Relaxed surfaces of SiGeNi6 (P4/mmm)

Miller indices refer to the conventional cell with roughly a = 3.5 Å, c = 7.0 Å. A slab's termination, or an adsorbate's site, needn't be the most stable one. Unless it was free, the lattice is the bulk crystal's, which may come from another functional.

A (112) slab (4 Ge, 24 Ni and 4 Si atoms), relaxed in RPBE:
32
Lattice="5.0509 0 0 0 8.7483 0 0 0 20.2262" pbc="T T F"
Ge 0 2.917 6.928
Ni 1.281 0.681 7.028
Ni 3.77 0.681 7.028
Ni 2.525 2.916 7.046
Ni 1.262 5.157 7.072
Ni 3.789 5.157 7.072
Ni 0 7.274 7.052
Si 2.525 7.286 7.091
Ni 0 1.464 9.073
Ge 2.525 1.46 9.064
Ni 1.26 3.689 9.104
Ni 3.791 3.689 9.104
Si 0 5.828 9.069
Ni 2.525 5.823 9.101
Ni 1.255 7.977 9.075
Ni 3.796 7.977 9.075
Ni 0 4.383 11.125
Ni 1.265 6.517 11.123
Ni 3.786 6.517 11.123
Ni 1.27 2.229 11.152
Ni 3.781 2.229 11.152
Si 2.525 4.378 11.157
Ge 0 8.746 11.162
Ni 2.525 8.742 11.153
Si 0 2.92 13.135
Ni 1.245 0.776 13.199
Ni 3.806 0.776 13.199
Ni 2.525 2.932 13.174
Ni 1.263 5.049 13.155
Ni 3.788 5.049 13.155
Ni 0 7.29 13.18
Ge 2.525 7.289 13.298

A (112) slab with O added as an adsorbate (4 Ge, 24 Ni, 1 O and 4 Si atoms), relaxed in RPBE with the first 16 atoms held:
33
Lattice="5.0509 0 0 0 8.7483 0 0 0 20.2262" pbc="T T F"
Ge 0 2.917 5.678
Ni 1.281 0.681 5.778
Ni 3.77 0.681 5.778
Ni 2.525 2.916 5.796
Ni 1.262 5.157 5.822
Ni 3.789 5.157 5.822
Ni 0 7.274 5.802
Si 2.525 7.286 5.841
Ni 0 1.464 7.823
Ge 2.525 1.46 7.814
Si 0 5.828 7.819
Ni 1.255 7.977 7.825
Ni 3.796 7.977 7.825
Ni 1.26 3.689 7.854
Ni 3.791 3.689 7.854
Ni 2.525 5.823 7.851
Ge 0 0.009 9.918
Ni 1.248 2.22 9.924
Ni 3.803 2.22 9.924
Ni 0 4.388 9.863
Si 2.525 4.371 9.89
Ni 1.264 6.518 9.858
Ni 3.787 6.518 9.858
Ni 2.525 8.729 9.925
Ni 2.525 2.957 11.855
Ni 1.26 5.049 11.894
Ni 3.791 5.049 11.894
Ni 0 7.24 11.914
Ni 1.303 0.697 11.982
Ni 3.748 0.697 11.982
Si 0 3.001 11.981
Ge 2.525 7.23 12.039
O 0 1.674 13.067

A (112) slab with O added as an adsorbate (4 Ge, 24 Ni, 1 O and 4 Si atoms), relaxed in RPBE with the first 16 atoms held:
33
Lattice="5.0509 0 0 0 8.7483 0 0 0 20.2262" pbc="T T F"
Ge 0 2.917 5.678
Ni 1.281 0.681 5.778
Ni 3.77 0.681 5.778
Ni 2.525 2.916 5.796
Ni 1.262 5.157 5.822
Ni 3.789 5.157 5.822
Ni 0 7.274 5.802
Si 2.525 7.286 5.841
Ni 0 1.464 7.823
Ge 2.525 1.46 7.814
Si 0 5.828 7.819
Ni 1.255 7.977 7.825
Ni 3.796 7.977 7.825
Ni 1.26 3.689 7.854
Ni 3.791 3.689 7.854
Ni 2.525 5.823 7.851
Ni 1.263 6.515 9.846
Ge 0.006 0.011 9.892
Ni 1.257 2.231 9.942
Ni 3.772 2.25 9.938
Ni 0.014 4.381 9.876
Si 2.526 4.36 9.895
Ni 3.787 6.528 9.857
Ni 2.493 8.737 9.895
Ni 3.817 0.661 11.889
Si 4.885 3.028 11.929
Ni 1.301 5.082 11.863
Ni 3.779 5.075 11.879
Ni 0.028 7.258 11.902
Ni 1.299 0.688 12.023
Ni 2.557 2.884 12.039
Ge 2.545 7.26 12.04
O 0.946 2.328 13.019

A (112) slab with CO added as an adsorbate (1 C, 4 Ge, 24 Ni, 1 O and 4 Si atoms), relaxed in RPBE with the first 16 atoms held:
34
Lattice="5.0509 0 0 0 8.7483 0 0 0 20.2262" pbc="T T F"
Ge 0 2.917 5.678
Ni 1.281 0.681 5.778
Ni 3.77 0.681 5.778
Ni 2.525 2.916 5.796
Ni 1.262 5.157 5.822
Ni 3.789 5.157 5.822
Ni 0 7.274 5.802
Si 2.525 7.286 5.841
Ni 0 1.464 7.823
Ge 2.525 1.46 7.814
Si 0 5.828 7.819
Ni 1.255 7.977 7.825
Ni 3.796 7.977 7.825
Ni 1.26 3.689 7.854
Ni 3.791 3.689 7.854
Ni 2.525 5.823 7.851
Ge 0 0.001 9.902
Ni 1.266 2.21 9.913
Ni 3.785 2.21 9.913
Ni 0 4.385 9.864
Si 2.525 4.374 9.883
Ni 1.251 6.528 9.874
Ni 3.8 6.528 9.874
Ni 2.525 8.742 9.937
Ni 2.526 2.928 11.924
Si 0 2.959 11.851
Ni 1.261 5.04 11.897
Ni 3.79 5.04 11.897
Ni 1.233 0.769 12.047
Ni 3.818 0.769 12.047
Ge 2.525 7.206 11.96
Ni 0 7.316 12.029
C 0 0.021 13.377
O 0 0.005 14.566
